Relaxed structures from a DFT study of interstitial O at the metastable form of the coincidence interface of Al-terminated θ-CuAl2(001) with Ta-terminated WC-type TaN(0001)

They can include metastable forms and reference structures, such as a clean host or a free molecule. Learned potentials proposed many of the starting structures, and made any amorphous part.

A slab (Al62Cu31N45OTa60), relaxed in r2SCAN with the first 48 atoms held:
199
Lattice="6.0007 6.0007 0 -12.0015 6.0007 0 0 0 35.87" pbc="T T F"
N 1.967 2.003 13.746
N -9.244 5.205 13.701
N -1.64 5.608 13.749
N 5.959 5.995 13.748
N -4.458 6.418 13.737
N -7.236 7.208 13.728
N -5.248 9.198 13.729
N -0.849 2.811 13.8
N -3.647 3.6 13.75
N 3.955 4.006 13.758
N -6.449 4.395 13.77
N 1.171 4.793 13.791
N 3.167 6.791 13.792
N 0.359 7.603 13.777
N -2.434 8.411 13.771
Ta -2.058 4.021 15.233
Ta -4.83 4.807 15.187
Ta -7.667 5.622 15.172
Ta -0.032 5.969 15.22
Ta -10.415 6.375 15.155
Ta -2.847 6.792 15.186
Ta 1.994 7.993 15.224
Ta -8.406 8.381 15.191
Ta -3.663 9.628 15.174
Ta -6.42 10.367 15.196
Ta -1.217 1.165 15.271
Ta 0.796 3.179 15.269
Ta 2.786 5.175 15.32
Ta -5.641 7.603 15.251
Ta -0.816 8.777 15.311
Cu -6.507 4.689 17.241
Cu -2.725 8.471 17.238
Cu -9.609 7.434 17.337
Cu -5.468 11.582 17.341
Cu -2.266 2.542 17.418
Cu -0.575 4.23 17.422
Al -4.4 3.554 17.631
Al -8.997 4.958 17.6
Al -4.42 6.395 17.588
Al -1.588 6.365 17.612
Al 1.157 6.792 17.597
Al -7.696 9.639 17.56
Al -7.13 7.01 17.697
Al -5.054 9.099 17.7
Al 0.059 1.906 17.804
Al 1.781 4.058 17.799
Al 3.898 6.176 17.794
Al -0.806 8.773 18.719
O -5.265 9.227 5.292
Ta -1.247 1.207 6.514
Ta 0.75 3.212 6.514
Ta -2.044 4.002 6.513
Ta -4.844 4.8 6.511
Ta 2.755 5.209 6.515
Ta -7.642 5.603 6.503
Ta -0.04 6.006 6.514
Ta -10.442 6.431 6.518
Ta -2.824 6.785 6.519
Ta -5.642 7.595 6.486
Ta 1.959 8.003 6.511
Ta -8.47 8.403 6.519
Ta -0.839 8.805 6.512
Ta -3.634 9.603 6.486
Ta -6.439 10.401 6.478
N 1.957 2.005 7.979
N -0.845 2.807 7.991
N -3.642 3.601 7.988
N 3.956 4.013 7.979
N -6.441 4.401 7.981
N 1.155 4.807 7.991
N -9.239 5.199 7.973
N -1.645 5.607 7.986
N 5.948 6.006 7.977
N -4.447 6.401 7.979
N 3.156 6.806 7.99
N -7.239 7.2 7.973
N 0.36 7.604 7.989
N -2.439 8.408 7.979
N -5.245 9.206 7.964
Ta -1.239 1.199 9.416
Ta 0.761 3.201 9.417
Ta -2.038 3.998 9.415
Ta -4.837 4.797 9.408
Ta 2.762 5.2 9.417
Ta -7.636 5.597 9.398
Ta -0.036 6 9.416
Ta -10.44 6.397 9.399
Ta -2.838 6.801 9.406
Ta -5.638 7.597 9.396
Ta 1.963 7.998 9.416
Ta -8.436 8.401 9.402
Ta -0.836 8.798 9.411
Ta -3.635 9.599 9.395
Ta -6.442 10.403 9.399
N -9.241 5.201 10.847
N -5.242 9.202 10.849
N 1.958 2.006 10.858
N -0.841 2.802 10.878
N -3.64 3.599 10.871
N 3.957 4.006 10.863
N -6.44 4.397 10.864
N 1.161 4.802 10.88
N -1.639 5.602 10.87
N 5.955 6.004 10.859
N -4.442 6.403 10.86
N 3.16 6.801 10.881
N -7.24 7.203 10.851
N 0.36 7.601 10.876
N -2.437 8.403 10.863
Ta -1.239 1.201 12.338
Ta 0.761 3.2 12.336
Ta -2.037 3.999 12.325
Ta -4.84 4.798 12.312
Ta 2.763 5.2 12.34
Ta -7.637 5.597 12.296
Ta -0.035 6 12.329
Ta -10.441 6.402 12.293
Ta -2.837 6.801 12.311
Ta -5.639 7.6 12.303
Ta 1.962 7.997 12.33
Ta -8.439 8.402 12.305
Ta -0.837 8.799 12.334
Ta -3.636 9.598 12.295
Ta -6.441 10.4 12.305
Cu -3.439 1.9 19.334
Cu -8.816 8.332 19.334
Cu -6.382 10.773 19.312
Cu -5.932 5.183 19.445
Cu 0.032 5.396 19.355
Cu -3.202 7.893 19.445
Al -1.93 3.876 19.853
Al -10.262 6.223 19.894
Al -1.142 1.064 20.355
Al 0.89 3.113 20.383
Al -8.295 4.274 20.607
Al -5.138 9.048 20.623
Al -5.154 3.085 20.741
Al 3.764 4.205 20.726
Al -3.869 5.84 20.713
Al 1.915 6.04 20.726
Al -7.062 7.112 20.651
Al -1.113 7.137 20.757
Cu -3.066 2.147 21.678
Cu -0.174 5.061 21.72
Cu -9.174 8.039 21.674
Cu -6.056 11.156 21.65
Cu -6.129 5.1 21.825
Cu -3.144 8.106 21.817
Al 0.83 1.16 22.882
Al -1.067 3.049 22.893
Al 1.885 4.124 22.933
Al 3.868 6.083 22.91
Al -7.059 9.035 22.899
Al -4.054 10.193 22.935
Al -4.056 4.172 23.006
Al -8.171 6.048 22.999
Al -2.193 6.053 23.03
Al -5.165 7.103 22.986
Al 0.801 7.158 22.968
Al -1.127 9.093 23.009
Cu -3.103 2.088 24.089
Cu -9.134 8.107 24.095
Cu -6.115 11.13 24.067
Cu -0.142 5.111 24.158
Cu -3.157 8.106 24.23
Cu -6.14 5.095 24.279
Al -5.24 9.08 25.147
Al -5.144 3.005 25.191
Al 3.835 4.138 25.188
Al -2.161 4.156 25.231
Al 1.9 6.048 25.237
Al -10.051 6.069 25.245
Al -1.06 1.147 25.271
Al 0.808 3.051 25.268
Al -7.123 7.138 25.305
Al -1.128 7.146 25.321
Al -8.217 4.124 25.441
Al -4.108 6.034 25.419
Cu -6.134 11.017 26.528
Cu -3.195 2.019 26.59
Cu -3.426 8.12 26.636
Cu -9.083 8.169 26.621
Cu -0.088 5.198 26.747
Cu -6.116 4.806 26.778
Al -1.126 3.01 27.513
Al -3.734 4.163 27.456
Al 0.339 7.829 27.503
Al 0.903 1.002 27.586
Al -8.122 6.075 27.592
Al -6.126 8.527 27.594
Cu 4.457 6.592 27.724
Al -4.114 10.373 27.717
Al -2.149 6.327 27.787
Al 1.386 3.578 27.93
Al 3.959 4.193 27.94
Al 2.11 6.078 28.017
Al -1.683 9.321 28.117
Al -4.866 6.336 28.217
Al -3.756 8.318 29.364

A slab (Al62Cu31N45OTa60), relaxed in r2SCAN with the first 48 atoms held:
199
Lattice="6.0007 6.0007 0 -12.0015 6.0007 0 0 0 35.87" pbc="T T F"
N 1.967 2.003 13.746
N -9.244 5.205 13.701
N -1.64 5.608 13.749
N 5.959 5.995 13.748
N -4.458 6.418 13.737
N -7.236 7.208 13.728
N -5.248 9.198 13.729
N -0.849 2.811 13.8
N -3.647 3.6 13.75
N 3.955 4.006 13.758
N -6.449 4.395 13.77
N 1.171 4.793 13.791
N 3.167 6.791 13.792
N 0.359 7.603 13.777
N -2.434 8.411 13.771
Ta -2.058 4.021 15.233
Ta -4.83 4.807 15.187
Ta -7.667 5.622 15.172
Ta -0.032 5.969 15.22
Ta -10.415 6.375 15.155
Ta -2.847 6.792 15.186
Ta 1.994 7.993 15.224
Ta -8.406 8.381 15.191
Ta -3.663 9.628 15.174
Ta -6.42 10.367 15.196
Ta -1.217 1.165 15.271
Ta 0.796 3.179 15.269
Ta 2.786 5.175 15.32
Ta -5.641 7.603 15.251
Ta -0.816 8.777 15.311
Cu -6.507 4.689 17.241
Cu -2.725 8.471 17.238
Cu -9.609 7.434 17.337
Cu -5.468 11.582 17.341
Cu -2.266 2.542 17.418
Cu -0.575 4.23 17.422
Al -4.4 3.554 17.631
Al -8.997 4.958 17.6
Al -4.42 6.395 17.588
Al -1.588 6.365 17.612
Al 1.157 6.792 17.597
Al -7.696 9.639 17.56
Al -7.13 7.01 17.697
Al -5.054 9.099 17.7
Al 0.059 1.906 17.804
Al 1.781 4.058 17.799
Al 3.898 6.176 17.794
Al -0.806 8.773 18.719
Ta -1.244 1.205 6.514
Ta 0.756 3.206 6.514
Ta -2.042 4.003 6.514
Ta -4.841 4.802 6.507
Ta 2.757 5.206 6.514
Ta -7.642 5.603 6.5
Ta -0.041 6.003 6.515
Ta -10.445 6.406 6.503
Ta -2.84 6.802 6.507
Ta -5.642 7.604 6.5
Ta 1.959 8.003 6.515
Ta -8.445 8.406 6.504
Ta -0.84 8.802 6.508
Ta -3.642 9.604 6.5
Ta -6.445 10.406 6.504
N 1.955 2.007 7.98
N -0.843 2.805 7.99
N -3.642 3.603 7.987
N 3.955 4.007 7.981
N -6.442 4.402 7.979
N 1.157 4.805 7.99
N -9.245 5.205 7.973
N -1.641 5.603 7.987
N 5.955 6.007 7.98
N -4.442 6.403 7.978
N 3.157 6.805 7.991
N -7.245 7.206 7.973
N 0.358 7.604 7.988
N -2.441 8.404 7.979
N -5.245 9.206 7.974
Ta -1.239 1.199 9.416
Ta 0.762 3.2 9.416
Ta -2.037 3.998 9.415
Ta -4.837 4.797 9.406
Ta 2.762 5.2 9.417
Ta -7.637 5.598 9.396
Ta -0.036 5.998 9.416
Ta -10.44 6.4 9.399
Ta -2.836 6.798 9.406
Ta -5.637 7.599 9.397
Ta 1.964 7.998 9.416
Ta -8.439 8.401 9.401
Ta -0.836 8.798 9.41
Ta -3.637 9.599 9.396
Ta -6.439 10.401 9.402
N -9.241 5.202 10.846
N 1.957 2.006 10.859
N -0.841 2.802 10.879
N -3.64 3.599 10.87
N 3.957 4.005 10.863
N -6.441 4.398 10.861
N 1.161 4.802 10.88
N -1.638 5.601 10.87
N 5.956 6.005 10.86
N -4.441 6.402 10.858
N 3.16 6.801 10.881
N -7.241 7.203 10.851
N 0.36 7.602 10.876
N -2.436 8.402 10.862
N -5.242 9.202 10.851
Ta -1.239 1.201 12.338
Ta 0.761 3.2 12.337
Ta -2.038 3.999 12.325
Ta -4.84 4.798 12.311
Ta 2.763 5.199 12.34
Ta -7.637 5.597 12.295
Ta -0.035 6 12.329
Ta -10.441 6.402 12.294
Ta -2.837 6.801 12.311
Ta -5.639 7.6 12.303
Ta 1.962 7.997 12.33
Ta -8.439 8.402 12.305
Ta -0.837 8.799 12.333
Ta -3.636 9.598 12.295
Ta -6.441 10.4 12.306
Cu 0.032 5.416 19.34
Cu -8.808 8.348 19.313
Cu -6.387 10.788 19.316
Cu -3.438 1.905 19.362
Cu -5.925 5.18 19.448
Cu -3.234 7.872 19.434
Al -1.928 3.882 19.84
Al -10.276 6.237 19.872
Al -1.159 1.086 20.394
Al 0.88 3.132 20.371
Al -8.313 4.269 20.598
Al -7.068 7.116 20.636
Al -5.147 9.07 20.622
Al 3.752 4.222 20.717
Al -3.863 5.801 20.739
Al -1.141 7.136 20.746
Al -5.182 3.074 20.768
Al 1.881 6.048 20.752
Cu -9.194 8.021 21.62
Cu -3.131 2.119 21.747
Cu -0.236 5.058 21.692
Cu -6.08 11.159 21.67
Cu -6.147 5.107 21.822
Cu -3.165 8.104 21.798
Al 0.793 1.169 22.841
Al -1.116 3.033 22.884
Al 1.85 4.151 22.884
Al 3.863 6.081 22.947
Al -7.064 9.071 22.899
Al -2.254 6.045 23.042
Al -8.195 6.053 22.974
Al -5.197 7.118 22.985
Al 0.78 7.162 23.03
Al -1.128 9.09 22.989
Al -4.087 10.176 22.959
Al -4.13 4.13 23.099
Cu -9.172 8.139 23.991
Cu -0.199 5.109 24.1
Cu -6.091 11.15 24.126
Cu -3.135 2.057 24.179
Cu -3.184 8.115 24.192
Cu -6.155 5.118 24.276
Al 3.84 4.212 25.133
Al 0.746 3.063 25.19
Al -10.036 6.143 25.215
Al -5.243 9.066 25.242
Al -8.182 4.149 25.318
Al -2.233 4.091 25.261
Al -7.185 7.187 25.275
Al -1.128 7.192 25.331
Al -1.087 1.085 25.385
Al -5.185 3.04 25.435
Al -4.116 6.047 25.402
Al 1.817 6.03 25.371
Cu -9.144 8.369 26.403
Cu -0.316 5.088 26.548
Cu -3.272 8.141 26.59
Cu -5.831 11.058 26.64
Cu -3.146 1.923 26.739
Cu -6.272 5.234 26.831
Al -1.02 2.96 27.547
Al -3.853 4.132 27.534
Al 1.17 1.186 27.654
Al 1.512 4.031 27.705
Al 0.633 7.1 27.711
Al -1.096 9.03 27.678
Al -9.259 4.811 27.753
Al -2.045 6.282 27.798
Cu 4.804 6.581 27.913
Al -7.677 7.11 27.932
Al -7.847 10.131 27.864
Al -4.639 6.524 28.146
Al -5.336 9.093 28.063
O -7.018 8.684 28.652
Al 2.697 6.205 28.87
Al -3.123 8.424 29.286

A slab (Al62Cu31N45Ta60), relaxed in r2SCAN with the first 48 atoms held:
198
Lattice="6.0007 6.0007 0 -12.0015 6.0007 0 0 0 35.87" pbc="T T F"
N 1.967 2.003 13.746
N -9.244 5.205 13.701
N -1.64 5.608 13.749
N 5.959 5.995 13.748
N -4.458 6.418 13.737
N -7.236 7.208 13.728
N -5.248 9.198 13.729
N -0.849 2.811 13.8
N -3.647 3.6 13.75
N 3.955 4.006 13.758
N -6.449 4.395 13.77
N 1.171 4.793 13.791
N 3.167 6.791 13.792
N 0.359 7.603 13.777
N -2.434 8.411 13.771
Ta -2.058 4.021 15.233
Ta -4.83 4.807 15.187
Ta -7.667 5.622 15.172
Ta -0.032 5.969 15.22
Ta -10.415 6.375 15.155
Ta -2.847 6.792 15.186
Ta 1.994 7.993 15.224
Ta -8.406 8.381 15.191
Ta -3.663 9.628 15.174
Ta -6.42 10.367 15.196
Ta -1.217 1.165 15.271
Ta 0.796 3.179 15.269
Ta 2.786 5.175 15.32
Ta -5.641 7.603 15.251
Ta -0.816 8.777 15.311
Cu -6.507 4.689 17.241
Cu -2.725 8.471 17.238
Cu -9.609 7.434 17.337
Cu -5.468 11.582 17.341
Cu -2.266 2.542 17.418
Cu -0.575 4.23 17.422
Al -4.4 3.554 17.631
Al -8.997 4.958 17.6
Al -4.42 6.395 17.588
Al -1.588 6.365 17.612
Al 1.157 6.792 17.597
Al -7.696 9.639 17.56
Al -7.13 7.01 17.697
Al -5.054 9.099 17.7
Al 0.059 1.906 17.804
Al 1.781 4.058 17.799
Al 3.898 6.176 17.794
Al -0.806 8.773 18.719
Ta -1.244 1.205 6.514
Ta 0.756 3.206 6.514
Ta -2.042 4.003 6.514
Ta -4.841 4.802 6.507
Ta 2.757 5.206 6.514
Ta -7.642 5.603 6.5
Ta -0.041 6.003 6.515
Ta -10.445 6.406 6.503
Ta -2.84 6.802 6.507
Ta -5.642 7.604 6.5
Ta 1.959 8.003 6.515
Ta -8.445 8.406 6.504
Ta -0.84 8.802 6.508
Ta -3.642 9.604 6.5
Ta -6.445 10.406 6.504
N 1.955 2.007 7.98
N -0.843 2.805 7.99
N -3.642 3.602 7.987
N 3.955 4.007 7.981
N -6.442 4.402 7.979
N 1.157 4.805 7.99
N -9.245 5.205 7.973
N -1.641 5.603 7.987
N 5.955 6.007 7.98
N -4.442 6.403 7.978
N 3.157 6.805 7.991
N -7.245 7.206 7.973
N 0.358 7.604 7.988
N -2.441 8.404 7.979
N -5.245 9.206 7.974
Ta -1.239 1.199 9.416
Ta 0.762 3.2 9.416
Ta -2.037 3.998 9.415
Ta -4.837 4.797 9.406
Ta 2.762 5.2 9.417
Ta -7.637 5.598 9.396
Ta -0.036 5.998 9.416
Ta -10.44 6.4 9.399
Ta -2.836 6.798 9.405
Ta -5.637 7.599 9.397
Ta 1.964 7.998 9.416
Ta -8.439 8.401 9.401
Ta -0.836 8.798 9.41
Ta -3.637 9.599 9.396
Ta -6.439 10.401 9.402
N -9.241 5.202 10.846
N 1.957 2.006 10.859
N -0.841 2.802 10.879
N -3.64 3.599 10.87
N 3.957 4.005 10.863
N -6.441 4.398 10.861
N 1.161 4.802 10.88
N -1.638 5.601 10.87
N 5.956 6.005 10.86
N -4.441 6.402 10.858
N 3.16 6.801 10.881
N -7.241 7.203 10.851
N 0.36 7.602 10.875
N -2.436 8.402 10.861
N -5.242 9.202 10.851
Ta -1.239 1.2 12.337
Ta 0.761 3.2 12.336
Ta -2.037 3.998 12.325
Ta -4.84 4.798 12.311
Ta 2.763 5.2 12.34
Ta -7.637 5.597 12.295
Ta -0.035 6 12.329
Ta -10.441 6.402 12.293
Ta -2.837 6.801 12.311
Ta -5.639 7.6 12.303
Ta 1.962 7.997 12.33
Ta -8.439 8.402 12.305
Ta -0.837 8.799 12.333
Ta -3.636 9.598 12.295
Ta -6.441 10.401 12.306
Cu 0.04 5.407 19.346
Cu -8.811 8.344 19.318
Cu -6.384 10.784 19.317
Cu -3.433 1.89 19.362
Cu -5.904 5.173 19.438
Cu -3.222 7.86 19.431
Al -1.908 3.857 19.835
Al -10.273 6.233 19.88
Al -1.151 1.075 20.401
Al 0.888 3.119 20.388
Al -8.312 4.263 20.587
Al -7.064 7.11 20.625
Al -5.145 9.061 20.617
Al 3.761 4.214 20.723
Al -3.846 5.788 20.733
Al -5.165 3.065 20.761
Al 1.889 6.038 20.761
Al -1.129 7.132 20.752
Cu -9.173 8.027 21.639
Cu -3.116 2.114 21.747
Cu -0.23 5.048 21.702
Cu -6.072 11.151 21.67
Cu -6.14 5.1 21.798
Cu -3.166 8.097 21.792
Al 0.812 1.169 22.841
Al -1.104 3.024 22.902
Al 1.855 4.143 22.9
Al -7.063 9.071 22.916
Al -8.194 6.048 22.959
Al -2.249 6.045 23.043
Al 3.868 6.082 22.954
Al -5.194 7.116 22.968
Al 0.788 7.158 23.033
Al -1.122 9.075 22.963
Al -4.083 10.176 22.95
Al -4.114 4.126 23.082
Cu -9.158 8.141 24.031
Cu -0.199 5.107 24.11
Cu -6.091 11.154 24.119
Cu -3.13 2.064 24.183
Cu -6.147 5.104 24.225
Cu -3.184 8.114 24.185
Al 3.822 4.241 25.14
Al 0.785 3.079 25.226
Al -10.016 6.134 25.209
Al -7.164 7.165 25.246
Al -5.235 9.082 25.246
Al -8.175 4.141 25.277
Al -2.259 4.114 25.277
Al -1.143 7.193 25.344
Al -1.073 1.126 25.376
Al -5.193 3.036 25.419
Al 1.804 6.047 25.395
Al -4.126 6.063 25.395
Cu -9.079 8.377 26.495
Cu -0.323 5.097 26.552
Cu -3.293 8.171 26.592
Cu -5.861 11.105 26.609
Cu -3.18 1.959 26.736
Cu -6.244 5.165 26.738
Al -3.934 4.17 27.548
Al 1.057 1.255 27.567
Al -1.098 3.027 27.582
Al -9.218 4.874 27.673
Al 0.604 7.108 27.716
Al -1.109 9.034 27.689
Al 1.484 4.022 27.752
Al -2.13 6.26 27.784
Cu 4.729 6.629 27.872
Al -7.508 7.126 27.909
Al -7.819 10.132 27.858
Al -4.773 6.636 28.091
Al -5.367 9.177 28.079
Al 2.661 6.187 28.872
Al -3.145 8.466 29.266

A slab (Al62Cu31N45OTa60), relaxed in r2SCAN with the first 48 atoms held:
199
Lattice="6.0007 6.0007 0 -12.0015 6.0007 0 0 0 35.87" pbc="T T F"
N 1.967 2.003 13.746
N -9.244 5.205 13.701
N -1.64 5.608 13.749
N 5.959 5.995 13.748
N -4.458 6.418 13.737
N -7.236 7.208 13.728
N -5.248 9.198 13.729
N -0.849 2.811 13.8
N -3.647 3.6 13.75
N 3.955 4.006 13.758
N -6.449 4.395 13.77
N 1.171 4.793 13.791
N 3.167 6.791 13.792
N 0.359 7.603 13.777
N -2.434 8.411 13.771
Ta -2.058 4.021 15.233
Ta -4.83 4.807 15.187
Ta -7.667 5.622 15.172
Ta -0.032 5.969 15.22
Ta -10.415 6.375 15.155
Ta -2.847 6.792 15.186
Ta 1.994 7.993 15.224
Ta -8.406 8.381 15.191
Ta -3.663 9.628 15.174
Ta -6.42 10.367 15.196
Ta -1.217 1.165 15.271
Ta 0.796 3.179 15.269
Ta 2.786 5.175 15.32
Ta -5.641 7.603 15.251
Ta -0.816 8.777 15.311
Cu -6.507 4.689 17.241
Cu -2.725 8.471 17.238
Cu -9.609 7.434 17.337
Cu -5.468 11.582 17.341
Cu -2.266 2.542 17.418
Cu -0.575 4.23 17.422
Al -4.4 3.554 17.631
Al -8.997 4.958 17.6
Al -4.42 6.395 17.588
Al -1.588 6.365 17.612
Al 1.157 6.792 17.597
Al -7.696 9.639 17.56
Al -7.13 7.01 17.697
Al -5.054 9.099 17.7
Al 0.059 1.906 17.804
Al 1.781 4.058 17.799
Al 3.898 6.176 17.794
Al -0.806 8.773 18.719
Ta -1.244 1.205 6.514
Ta 0.756 3.206 6.514
Ta -2.042 4.003 6.514
Ta -4.841 4.802 6.507
Ta 2.757 5.206 6.514
Ta -7.642 5.603 6.5
Ta -0.041 6.003 6.515
Ta -10.445 6.406 6.503
Ta -2.84 6.802 6.507
Ta -5.642 7.604 6.5
Ta 1.959 8.003 6.515
Ta -8.445 8.406 6.504
Ta -0.84 8.802 6.508
Ta -3.642 9.604 6.5
Ta -6.445 10.406 6.504
N 1.955 2.007 7.98
N -0.843 2.805 7.99
N -3.642 3.603 7.987
N 3.955 4.007 7.981
N -6.442 4.402 7.979
N 1.157 4.805 7.99
N -9.245 5.205 7.973
N -1.641 5.603 7.987
N 5.955 6.007 7.98
N -4.442 6.403 7.978
N 3.157 6.805 7.991
N -7.245 7.206 7.973
N 0.359 7.604 7.988
N -2.441 8.404 7.979
N -5.245 9.206 7.974
Ta -1.239 1.199 9.416
Ta 0.762 3.2 9.416
Ta -2.037 3.998 9.415
Ta -4.837 4.797 9.406
Ta 2.762 5.2 9.417
Ta -7.637 5.598 9.396
Ta -0.036 5.998 9.416
Ta -10.44 6.4 9.399
Ta -2.836 6.798 9.405
Ta -5.637 7.599 9.397
Ta 1.964 7.998 9.416
Ta -8.439 8.401 9.401
Ta -0.836 8.798 9.41
Ta -3.637 9.599 9.396
Ta -6.439 10.401 9.402
N -9.241 5.202 10.846
N 1.957 2.007 10.859
N -0.841 2.802 10.879
N -3.64 3.599 10.87
N 3.957 4.005 10.863
N -6.441 4.398 10.861
N 1.161 4.802 10.88
N -1.638 5.602 10.87
N 5.956 6.005 10.86
N -4.441 6.402 10.858
N 3.16 6.801 10.881
N -7.241 7.203 10.851
N 0.36 7.602 10.875
N -2.436 8.402 10.861
N -5.242 9.202 10.851
Ta -1.239 1.201 12.338
Ta 0.761 3.2 12.336
Ta -2.037 3.998 12.325
Ta -4.84 4.798 12.311
Ta 2.763 5.199 12.34
Ta -7.637 5.597 12.295
Ta -0.035 6 12.329
Ta -10.441 6.402 12.293
Ta -2.837 6.801 12.311
Ta -5.639 7.6 12.303
Ta 1.962 7.997 12.33
Ta -8.439 8.402 12.305
Ta -0.837 8.799 12.333
Ta -3.636 9.598 12.295
Ta -6.441 10.401 12.306
Cu -3.44 1.905 19.34
Cu -8.824 8.338 19.334
Cu -6.387 10.777 19.313
Cu -5.935 5.19 19.441
Cu 0.04 5.393 19.353
Cu -3.21 7.89 19.442
Al -1.928 3.878 19.862
Al -10.26 6.221 19.892
Al -1.151 1.068 20.357
Al 0.888 3.111 20.385
Al -8.289 4.263 20.612
Al -7.069 7.114 20.645
Al -5.137 9.05 20.623
Al -5.164 3.088 20.744
Al 3.757 4.21 20.731
Al -3.88 5.844 20.713
Al 1.905 6.051 20.743
Al -1.118 7.134 20.75
Cu -6.056 11.159 21.645
Cu -3.074 2.151 21.692
Cu -0.183 5.049 21.718
Cu -9.171 8.037 21.675
Cu -6.133 5.114 21.82
Cu -3.151 8.11 21.817
Al 0.829 1.163 22.876
Al -1.075 3.049 22.923
Al 1.878 4.117 22.933
Al 3.865 6.093 22.913
Al -7.053 9.03 22.897
Al -4.053 10.185 22.944
Al -4.08 4.168 23.002
Al -2.201 6.045 22.997
Al -8.173 6.05 22.997
Al -5.157 7.107 23.003
Al 0.781 7.171 22.966
Al -1.125 9.095 22.991
Cu -3.132 2.091 24.108
Cu -9.132 8.103 24.099
Cu -6.115 11.125 24.053
Cu -0.142 5.105 24.159
Cu -6.155 5.093 24.278
Cu -3.151 8.11 24.252
Al 3.846 4.138 25.16
Al 1.933 6.017 25.243
Al -10.066 6.07 25.23
Al -5.222 9.083 25.173
Al -1.05 1.152 25.27
Al 0.821 3.044 25.283
Al -5.035 3.161 25.3
Al -2.187 4.147 25.295
Al -7.124 7.151 25.304
Al -1.301 6.953 25.35
Al -8.222 4.135 25.473
Al -4.137 6.056 25.478
O -0.122 8.024 26.092
Cu -6.171 11.042 26.512
Cu -3.115 2.038 26.571
Cu -9.079 8.219 26.631
Cu -0.084 5.095 26.725
Cu -3.331 8.103 26.719
Cu -6.175 5.043 26.792
Al 0.89 1.025 27.573
Al -1.151 3.036 27.599
Al -3.945 4.036 27.628
Al -8.256 6.14 27.577
Al -6.207 8.521 27.577
Al -4.174 10.36 27.647
Al -2.222 6.019 27.729
Cu 4.453 6.62 27.758
Al 3.914 4.254 27.922
Al 0.095 7.758 27.869
Al 1.377 3.587 27.973
Al 2.06 6.146 28.007
Al -4.821 6.399 28.273
Al -1.723 9.601 28.295
Al -3.814 8.405 29.389
